Relaxed structures from a DFT study of Pd on W's site at the 1/2⟨111⟩ screw dislocation in W (Im-3m)

They can include metastable forms and reference structures, such as a clean host or a free molecule. Learned potentials proposed many of the starting structures, and made any amorphous part.

The defect in the dipole's cell (PdW692), relaxed in PBEsol with the first 510 atoms held:
693
Lattice="27.0911 -24.573 1.3645 27.0911 24.573 -1.3645 0 0 8.1959" pbc="T T T"
W 27.739 21.22 -1.048
W 14.846 12.286 -0.56
W 38.057 12.286 -0.622
W 18.725 10.058 -0.394
W 34.188 10.056 -0.444
W 18.725 14.513 -0.394
W 34.188 14.516 -0.444
W 18.73 5.598 -0.292
W 22.596 7.825 -0.271
W 30.321 7.82 -0.297
W 26.46 10.053 -0.285
W 22.595 12.285 -0.315
W 30.324 12.285 -0.341
W 26.46 14.517 -0.285
W 22.596 16.746 -0.27
W 30.321 16.75 -0.297
W 30.312 3.35 -0.165
W 26.457 5.587 -0.202
W 26.457 18.983 -0.201
W 30.312 21.222 -0.164
W 18.73 1.13 -0.056
W 9.648 3.382 -0.082
W 22.593 3.359 -0.137
W 26.447 1.117 -0.048
W 26.448 23.455 -0.047
W 9.663 7.834 0.073
W 18.719 -3.354 0.215
W 14.889 -1.138 0.218
W 13.558 5.616 0.33
W 13.552 10.061 0.293
W 4.501 -1.111 0.377
W 36.767 14.515 0.355
W 14.84 -5.6 0.491
W 8.349 1.134 0.536
W 17.436 7.83 0.506
W 32.897 7.823 0.546
W 17.432 12.285 0.46
W 32.9 12.285 0.502
W 32.897 16.749 0.546
W 38.052 -10.062 0.614
W 4.494 3.365 0.618
W 21.306 10.056 0.584
W 29.036 10.053 0.603
W 25.172 12.285 0.616
W 21.306 14.514 0.584
W 29.035 14.518 0.603
W 13.577 1.143 0.677
W 17.444 3.369 0.681
W 21.307 5.595 0.679
W 29.031 5.586 0.688
W 25.172 7.822 0.658
W 25.172 16.748 0.659
W 29.031 18.985 0.689
W 10.966 -7.831 0.756
W 10.956 -3.378 0.835
W 25.167 3.355 0.781
W 25.166 21.217 0.783
W 21.302 1.125 0.865
W 29.02 1.113 0.852
W 8.365 5.604 0.854
W 7.092 -5.594 1.009
W 29.011 -3.359 1.044
W 17.446 -1.116 1.026
W 25.157 -1.118 0.955
W 25.147 -18.984 1.107
W 25.147 -5.588 1.108
W 21.292 -3.351 1.072
W 12.257 3.415 1.137
W 12.257 7.837 1.137
W 32.874 -18.973 1.198
W 29.008 -16.746 1.177
W 25.144 -14.517 1.191
W 21.28 -12.286 1.248
W 29.009 -12.286 1.222
W 25.144 -10.054 1.192
W 21.283 -7.821 1.204
W 29.009 -7.825 1.177
W 32.874 -5.599 1.199
W 7.067 -1.116 1.246
W 32.879 -14.514 1.3
W 32.879 -10.059 1.301
W 17.422 -5.593 1.263
W 16.141 10.059 1.327
W 35.477 12.286 1.317
W 16.141 14.512 1.328
W 17.416 -10.056 1.35
W 13.556 -3.378 1.437
W 3.211 1.126 1.408
W 16.149 5.603 1.419
W 35.476 16.746 1.351
W 13.547 -12.287 1.528
W 36.758 -12.287 1.467
W 13.547 -7.831 1.515
W 20.017 7.828 1.501
W 23.884 10.054 1.53
W 31.611 10.053 1.461
W 20.015 12.285 1.454
W 27.748 12.285 1.518
W 23.884 14.516 1.531
W 31.611 14.518 1.461
W 10.935 1.141 1.594
W 7.069 3.37 1.591
W 23.882 5.591 1.617
W 31.605 5.588 1.551
W 27.747 7.82 1.56
W 27.747 16.75 1.561
W 23.882 18.98 1.618
W 31.605 18.983 1.552
W 40.643 -10.062 1.658
W 16.163 1.133 1.737
W 20.019 3.365 1.655
W 27.739 3.351 1.683
W 27.739 21.22 1.684
W 9.673 -5.6 1.781
W 23.876 1.121 1.778
W 27.728 -23.452 1.859
W 20.012 -1.111 1.896
W 27.729 -1.121 1.861
W 10.956 5.617 1.943
W 27.721 -18.98 2.021
W 27.722 -5.591 2.021
W 23.865 -3.352 1.955
W 31.585 -3.365 1.984
W 23.857 -16.751 2.078
W 31.587 -16.744 2.137
W 27.72 -14.516 2.108
W 23.856 -12.286 2.12
W 27.72 -10.055 2.108
W 23.857 -7.821 2.079
W 31.587 -7.828 2.138
W 19.999 -5.588 2.088
W 5.793 -3.355 2.058
W 16.145 -3.365 2.138
W 9.624 -1.138 2.056
W 38.057 12.286 2.11
W 31.589 -12.286 2.185
W 19.993 -10.054 2.177
W 1.929 -1.114 2.218
W 14.85 7.834 2.201
W 14.846 12.286 2.172
W 35.463 -14.513 2.311
W 16.127 -12.286 2.321
W 35.463 -10.06 2.311
W 16.128 -7.826 2.288
W 5.783 1.13 2.329
W 18.725 10.058 2.338
W 34.188 10.056 2.288
W 18.725 14.513 2.338
W 34.188 14.516 2.288
W 14.865 3.382 2.354
W 18.73 5.598 2.44
W 30.321 7.82 2.435
W 26.46 10.053 2.447
W 22.595 12.285 2.417
W 30.324 12.285 2.391
W 26.46 14.517 2.447
W 30.321 16.75 2.435
W 39.348 -12.287 2.501
W 12.256 -10.059 2.502
W 12.257 -5.603 2.502
W 12.258 -1.144 2.499
W 26.457 5.587 2.53
W 22.596 7.825 2.461
W 22.596 16.746 2.462
W 26.457 18.983 2.531
W 9.648 3.382 2.65
W 22.593 3.359 2.595
W 30.312 3.35 2.567
W 30.312 21.222 2.568
W 18.73 1.13 2.676
W 26.447 1.117 2.684
W 26.448 23.455 2.685
W 22.584 -1.114 2.787
W 30.302 -1.126 2.774
W 9.663 7.834 2.805
W 26.437 -21.217 2.856
W 8.368 -3.366 2.867
W 18.719 -3.354 2.947
W 26.438 -3.355 2.857
W 30.297 -18.976 2.959
W 26.432 -16.749 2.979
W 22.568 -14.518 3.035
W 26.432 -12.285 3.023
W 22.568 -10.053 3.035
W 26.432 -7.823 2.98
W 22.573 -5.587 2.95
W 30.297 -5.596 2.959
W 14.889 -1.138 2.95
W 13.552 10.061 3.025
W 34.168 -16.743 3.132
W 30.298 -14.515 3.054
W 18.704 -12.286 3.137
W 30.298 -10.057 3.055
W 18.707 -7.823 3.093
W 34.168 -7.831 3.133
W 4.501 -1.111 3.109
W 13.558 5.616 3.062
W 36.767 14.515 3.087
W 34.172 -12.286 3.178
W 14.84 -5.6 3.223
W 17.436 7.83 3.238
W 17.432 12.285 3.192
W 32.9 12.285 3.234
W 38.052 -14.512 3.345
W 14.837 -10.058 3.283
W 38.052 -10.062 3.346
W 8.349 1.134 3.268
W 32.897 7.823 3.278
W 21.306 10.056 3.316
W 29.036 10.053 3.335
W 25.172 12.285 3.348
W 21.306 14.514 3.316
W 29.035 14.518 3.335
W 32.897 16.749 3.278
W 13.577 1.143 3.409
W 4.494 3.365 3.35
W 17.444 3.369 3.413
W 21.307 5.595 3.411
W 29.031 5.586 3.42
W 25.172 7.822 3.39
W 25.172 16.748 3.391
W 29.031 18.985 3.421
W 10.966 -7.831 3.488
W 25.167 3.355 3.513
W 25.166 21.217 3.515
W 10.956 -3.378 3.567
W 21.302 1.125 3.597
W 29.02 1.113 3.584
W 8.365 5.604 3.586
W 7.092 -5.594 3.741
W 25.157 -1.118 3.687
W 29.011 -21.213 3.774
W 25.147 -18.984 3.839
W 25.147 -5.588 3.84
W 21.292 -3.351 3.804
W 29.011 -3.359 3.776
W 17.446 -1.116 3.758
W 32.874 -18.973 3.93
W 29.008 -16.746 3.909
W 25.144 -14.517 3.923
W 25.144 -10.054 3.924
W 21.283 -7.821 3.936
W 29.009 -7.825 3.909
W 32.874 -5.599 3.931
W 12.257 3.415 3.869
W 12.257 7.837 3.869
W 32.879 -14.514 4.032
W 21.28 -12.286 3.98
W 29.009 -12.286 3.954
W 32.879 -10.059 4.033
W 17.422 -5.593 3.995
W 7.067 -1.116 3.978
W 35.477 12.286 4.049
W 17.416 -10.056 4.082
W 3.211 1.126 4.14
W 16.141 10.059 4.059
W 16.141 14.512 4.06
W 35.476 16.746 4.083
W 36.758 -12.287 4.199
W 13.547 -7.831 4.247
W 13.556 -3.378 4.169
W 16.149 5.603 4.151
W 20.017 7.828 4.233
W 31.611 10.053 4.193
W 20.015 12.285 4.186
W 31.611 14.518 4.193
W 13.547 -12.287 4.26
W 10.935 1.141 4.326
W 7.069 3.37 4.323
W 23.882 5.591 4.349
W 31.605 5.588 4.283
W 27.747 7.82 4.292
W 23.884 10.054 4.262
W 27.748 12.285 4.25
W 23.884 14.516 4.263
W 27.747 16.75 4.293
W 31.605 18.983 4.283
W 40.643 -10.062 4.39
W 20.019 3.365 4.387
W 27.739 3.351 4.415
W 23.882 18.98 4.35
W 27.739 21.22 4.416
W 9.673 -5.6 4.513
W 16.163 1.133 4.469
W 23.876 1.121 4.51
W 27.728 -23.452 4.591
W 20.012 -1.111 4.628
W 27.729 -1.121 4.593
W 23.865 -3.352 4.687
W 31.585 -3.365 4.716
W 10.956 5.617 4.675
W 27.721 -18.98 4.753
W 23.857 -16.751 4.81
W 27.72 -14.516 4.84
W 27.72 -10.055 4.84
W 23.857 -7.821 4.811
W 19.999 -5.588 4.82
W 27.722 -5.591 4.753
W 5.793 -3.355 4.79
W 9.624 -1.138 4.788
W 38.057 12.286 4.842
W 31.587 -16.744 4.869
W 23.856 -12.286 4.852
W 31.589 -12.286 4.917
W 19.993 -10.054 4.909
W 31.587 -7.828 4.87
W 16.145 -3.365 4.87
W 14.85 7.834 4.933
W 14.846 12.286 4.904
W 35.463 -14.513 5.043
W 35.463 -10.06 5.043
W 16.128 -7.827 5.02
W 1.929 -1.114 4.95
W 34.188 10.056 5.02
W 34.188 14.516 5.02
W 16.127 -12.286 5.053
W 5.783 1.13 5.061
W 14.865 3.382 5.086
W 18.725 10.058 5.07
W 22.595 12.285 5.149
W 30.324 12.285 5.123
W 18.725 14.513 5.07
W 39.348 -12.287 5.233
W 12.256 -10.059 5.234
W 12.257 -5.603 5.234
W 12.258 -1.144 5.231
W 18.73 5.598 5.172
W 22.596 7.825 5.193
W 30.321 7.82 5.167
W 26.46 10.053 5.179
W 26.46 14.517 5.179
W 22.596 16.746 5.194
W 30.321 16.75 5.167
W 22.593 3.359 5.327
W 30.312 3.35 5.299
W 26.457 5.587 5.262
W 26.457 18.983 5.263
W 30.312 21.222 5.3
W 18.73 1.13 5.408
W 26.447 1.117 5.416
W 9.648 3.382 5.382
W 26.448 23.455 5.417
W 22.584 -1.114 5.519
W 30.302 -1.126 5.506
W 9.663 7.834 5.537
W 26.437 -21.217 5.588
W 8.368 -3.366 5.599
W 26.438 -3.355 5.589
W 30.297 -18.976 5.691
W 26.432 -16.749 5.711
W 26.432 -7.823 5.712
W 22.573 -5.587 5.682
W 30.297 -5.596 5.691
W 18.719 -3.354 5.679
W 14.889 -1.138 5.682
W 22.568 -14.518 5.767
W 30.298 -14.515 5.786
W 26.432 -12.285 5.755
W 22.568 -10.053 5.767
W 30.298 -10.057 5.786
W 18.707 -7.823 5.825
W 4.501 -1.111 5.841
W 13.558 5.616 5.794
W 13.552 10.061 5.757
W 36.767 14.515 5.819
W 34.168 -16.743 5.864
W 18.704 -12.286 5.869
W 34.172 -12.286 5.91
W 34.168 -7.831 5.865
W 17.432 12.285 5.924
W 14.837 -10.058 6.015
W 14.84 -5.6 5.955
W 8.349 1.134 6
W 17.436 7.83 5.97
W 32.897 7.823 6.01
W 21.306 10.056 6.048
W 32.9 12.285 5.966
W 21.306 14.514 6.048
W 32.897 16.749 6.01
W 38.052 -14.512 6.077
W 38.052 -10.062 6.078
W 13.577 1.143 6.141
W 4.494 3.365 6.082
W 17.444 3.369 6.145
W 21.307 5.595 6.143
W 25.172 7.822 6.122
W 29.036 10.053 6.067
W 25.172 12.285 6.08
W 29.035 14.518 6.067
W 25.172 16.748 6.123
W 10.966 -7.831 6.22
W 25.167 3.355 6.245
W 29.031 5.586 6.152
W 29.031 18.985 6.153
W 25.166 21.217 6.247
W 10.956 -3.378 6.299
W 21.302 1.125 6.329
W 29.02 1.113 6.316
W 8.365 5.604 6.318
W 25.157 -1.118 6.419
W 29.011 -21.213 6.506
W 7.092 -5.594 6.473
W 21.292 -3.351 6.536
W 29.011 -3.359 6.508
W 17.446 -1.116 6.49
W 25.147 -18.984 6.571
W 29.008 -16.746 6.641
W 29.009 -7.825 6.641
W 25.147 -5.588 6.572
W 12.257 3.415 6.601
W 12.257 7.837 6.601
W 32.874 -18.973 6.662
W 25.144 -14.517 6.655
W 21.28 -12.286 6.712
W 29.009 -12.286 6.686
W 25.144 -10.054 6.655
W 21.283 -7.821 6.668
W 17.422 -5.593 6.727
W 32.874 -5.599 6.663
W 7.067 -1.116 6.71
W 32.879 -14.514 6.764
W 17.416 -10.056 6.814
W 32.879 -10.059 6.765
W 16.141 10.059 6.791
W 35.477 12.286 6.781
W 16.141 14.512 6.792
W 35.476 16.746 6.815
W 36.758 -12.287 6.931
W 13.556 -3.378 6.901
W 3.211 1.126 6.872
W 16.149 5.603 6.883
W 31.611 10.053 6.925
W 20.015 12.285 6.918
W 31.611 14.518 6.926
W 13.547 -12.287 6.992
W 13.547 -7.831 6.979
W 31.605 5.588 7.015
W 20.017 7.828 6.965
W 27.747 7.82 7.024
W 23.884 10.054 6.994
W 27.748 12.285 6.982
W 23.884 14.516 6.995
W 27.747 16.75 7.025
W 31.605 18.983 7.016
W 40.643 -10.062 7.122
W 10.935 1.141 7.058
W 7.069 3.37 7.055
W 20.019 3.365 7.119
W 27.739 3.351 7.147
W 23.882 5.591 7.081
W 23.882 18.98 7.082
W 9.673 -5.6 7.245
W 16.163 1.133 7.201
W 23.876 1.121 7.242
W 27.728 -23.452 7.323
W 27.729 -1.121 7.325
W 23.865 -3.352 7.419
W 31.585 -3.365 7.448
W 20.012 -1.111 7.36
W 10.956 5.617 7.407
W 27.721 -18.98 7.485
W 23.857 -16.751 7.542
W 23.857 -7.821 7.543
W 27.722 -5.591 7.485
W 5.793 -3.355 7.522
W 9.624 -1.138 7.52
W 31.587 -16.744 7.601
W 27.72 -14.516 7.572
W 23.856 -12.286 7.584
W 31.589 -12.286 7.649
W 19.993 -10.054 7.641
W 27.72 -10.055 7.572
W 31.587 -7.828 7.602
W 19.999 -5.588 7.552
W 16.145 -3.365 7.602
W 1.929 -1.114 7.682
W 14.85 7.834 7.665
W 35.463 -14.513 7.775
W 16.127 -12.286 7.785
W 35.463 -10.06 7.775
W 16.128 -7.827 7.752
W 5.783 1.13 7.793
W 14.865 3.382 7.819
W 39.348 -12.287 7.966
W 12.256 -10.059 7.966
W 12.257 -5.603 7.966
W 12.258 -1.144 7.963
W 30.302 -1.126 8.238
W 26.437 -21.217 8.32
W 8.368 -3.366 8.331
W 26.438 -3.355 8.321
W 22.584 -1.114 8.251
W 30.297 -18.976 8.423
W 26.432 -16.749 8.443
W 26.432 -7.823 8.444
W 22.573 -5.587 8.414
W 30.297 -5.596 8.423
W 22.568 -14.518 8.499
W 30.298 -14.515 8.518
W 26.432 -12.285 8.487
W 22.568 -10.053 8.499
W 30.298 -10.057 8.519
W 34.168 -16.743 8.596
W 18.704 -12.286 8.601
W 34.172 -12.286 8.642
W 18.707 -7.823 8.557
W 34.168 -7.831 8.597
W 14.837 -10.058 8.748
W 38.052 -14.512 8.809
W 29.011 -21.213 9.238
W 44.518 5.597 -0.093
W 40.622 3.354 0.139
W 34.16 -3.37 0.227
W 38.027 -1.156 0.232
W 40.64 7.822 0.164
W 47.104 -3.361 0.274
W 43.224 -1.065 0.299
W 50.967 -1.123 0.409
W 36.764 5.595 0.439
W 36.768 10.055 0.361
W 47.116 1.113 0.53
W 38.047 -5.614 0.566
W 36.71 1.129 0.708
W 32.884 3.353 0.699
W 47.092 5.592 0.726
W 21.305 18.979 0.673
W 41.941 -7.832 0.825
W 43.231 3.355 0.765
W 41.953 -3.372 0.938
W 43.217 7.822 0.932
W 32.874 -1.131 0.967
W 45.817 -5.594 1.057
W 39.348 10.056 1.145
W 21.283 -16.75 1.204
W 49.681 -3.359 1.223
W 39.344 5.605 1.171
W 36.736 -3.384 1.278
W 45.813 -1.127 1.291
W 39.275 1.145 1.317
W 17.414 -14.517 1.354
W 36.754 -7.835 1.435
W 49.675 1.113 1.419
W 35.477 7.825 1.361
W 35.456 3.361 1.521
W 20.016 16.746 1.497
W 41.945 1.144 1.586
W 45.813 3.361 1.585
W 40.648 -5.613 1.677
W 31.592 1.111 1.747
W 44.526 -7.829 1.862
W 40.649 -1.163 1.883
W 35.441 -1.137 1.911
W 41.929 5.588 1.877
W 41.927 10.055 1.924
W 23.868 -21.221 1.955
W 44.522 -3.353 2.007
W 38.06 7.824 2.142
W 19.992 -14.518 2.179
W 35.456 -5.604 2.216
W 48.39 -1.127 2.223
W 52.248 1.116 2.32
W 38.036 3.376 2.256
W 44.523 1.12 2.38
W 48.386 3.35 2.437
W 34.183 5.591 2.386
W 39.347 -7.837 2.494
W 39.343 -3.413 2.477
W 34.159 1.113 2.623
W 44.508 5.584 2.632
W 43.238 -5.604 2.761
W 22.574 -18.986 2.95
W 40.638 3.371 2.858
W 40.638 7.825 2.898
W 34.158 -3.371 2.959
W 47.105 -3.364 3.006
W 38.017 -1.149 2.963
W 43.245 -1.139 3.049
W 18.707 -16.747 3.096
W 50.965 -1.123 3.141
W 36.768 10.055 3.093
W 36.764 5.598 3.174
W 38.044 -5.616 3.299
W 47.093 1.111 3.259
W 36.715 1.132 3.447
W 32.886 3.352 3.432
W 21.306 18.977 3.405
W 43.233 3.35 3.515
W 47.091 5.592 3.456
W 41.941 -7.833 3.557
W 41.949 -3.392 3.669
W 32.875 -1.131 3.7
W 43.217 7.824 3.663
W 45.817 -5.595 3.788
W 21.283 -16.751 3.937
W 39.356 5.582 3.911
W 39.349 10.055 3.877
W 36.737 -3.381 4.009
W 49.681 -3.36 3.956
W 45.81 -1.127 4.022
W 39.315 1.135 4.042
W 17.414 -14.517 4.086
W 49.677 1.113 4.149
W 35.478 7.824 4.093
W 36.754 -7.835 4.167
W 20.016 16.746 4.229
W 41.968 1.104 4.309
W 35.462 3.363 4.252
W 45.818 3.353 4.308
W 40.644 -5.618 4.408
W 31.592 1.111 4.478
W 44.526 -7.83 4.594
W 40.636 -1.205 4.606
W 35.439 -1.137 4.642
W 41.931 5.59 4.608
W 23.865 -21.221 4.685
W 44.535 -3.373 4.747
W 41.928 10.055 4.657
W 19.992 -14.518 4.911
W 35.455 -5.604 4.949
W 38.061 7.823 4.873
W 48.388 -1.126 4.954
W 38.056 3.37 4.987
W 44.525 1.116 5.13
W 52.247 1.116 5.051
W 34.184 5.591 5.119
W 39.346 -7.838 5.227
W 39.337 -3.415 5.215
W 48.386 3.351 5.166
W 34.161 1.114 5.356
W 44.522 5.604 5.361
W 43.237 -5.602 5.496
W 40.692 3.316 5.607
W 40.639 7.822 5.63
W 22.573 -18.985 5.682
W 34.16 -3.37 5.691
W 47.104 -3.36 5.74
W 38.016 -1.136 5.693
W 18.706 -16.748 5.827
W 43.222 -1.142 5.768
W 36.768 10.055 5.825
W 50.965 -1.123 5.873
W 36.769 5.594 5.905
W 38.043 -5.617 6.033
W 47.109 1.113 5.984
W 21.305 18.978 6.137
W 36.719 1.134 6.173
W 32.885 3.353 6.163
W 43.29 3.4 6.225
W 47.094 5.593 6.188
W 41.94 -7.833 6.29
W 41.944 -3.385 6.404
W 32.874 -1.131 6.431
W 43.218 7.822 6.396
W 45.818 -5.597 6.522
W 39.358 5.586 6.632
W 39.348 10.056 6.609
W 21.284 -16.748 6.668
W 36.739 -3.38 6.741
W 49.681 -3.359 6.688
W 17.415 -14.515 6.818
W 45.81 -1.122 6.754
W 39.35 1.12 6.789
W 35.478 7.823 6.824
W 36.754 -7.834 6.899
W 49.676 1.113 6.882
Pd 42.067 1.192 7.047
W 35.461 3.36 6.983
W 45.829 3.365 7.045
W 20.016 16.746 6.961
W 40.646 -5.613 7.142
W 31.593 1.111 7.21
W 44.525 -7.828 7.326
W 40.651 -1.128 7.331
W 41.934 5.585 7.342
W 23.866 -21.221 7.418
W 35.444 -1.136 7.374
W 41.928 10.055 7.389
W 44.525 -3.352 7.482
W 19.992 -14.518 7.643
W 38.059 7.826 7.604
W 35.455 -5.604 7.681
W 48.388 -1.126 7.686
W 38.038 3.368 7.717
W 52.247 1.117 7.783
W 34.183 5.59 7.85
W 39.346 -3.411 7.947
W 44.593 1.144 7.865
W 48.388 3.353 7.9
W 39.347 -7.837 7.96
W 34.157 1.113 8.085
W 43.238 -5.598 8.226
W 22.576 -18.984 8.414
W 18.707 -16.748 8.56
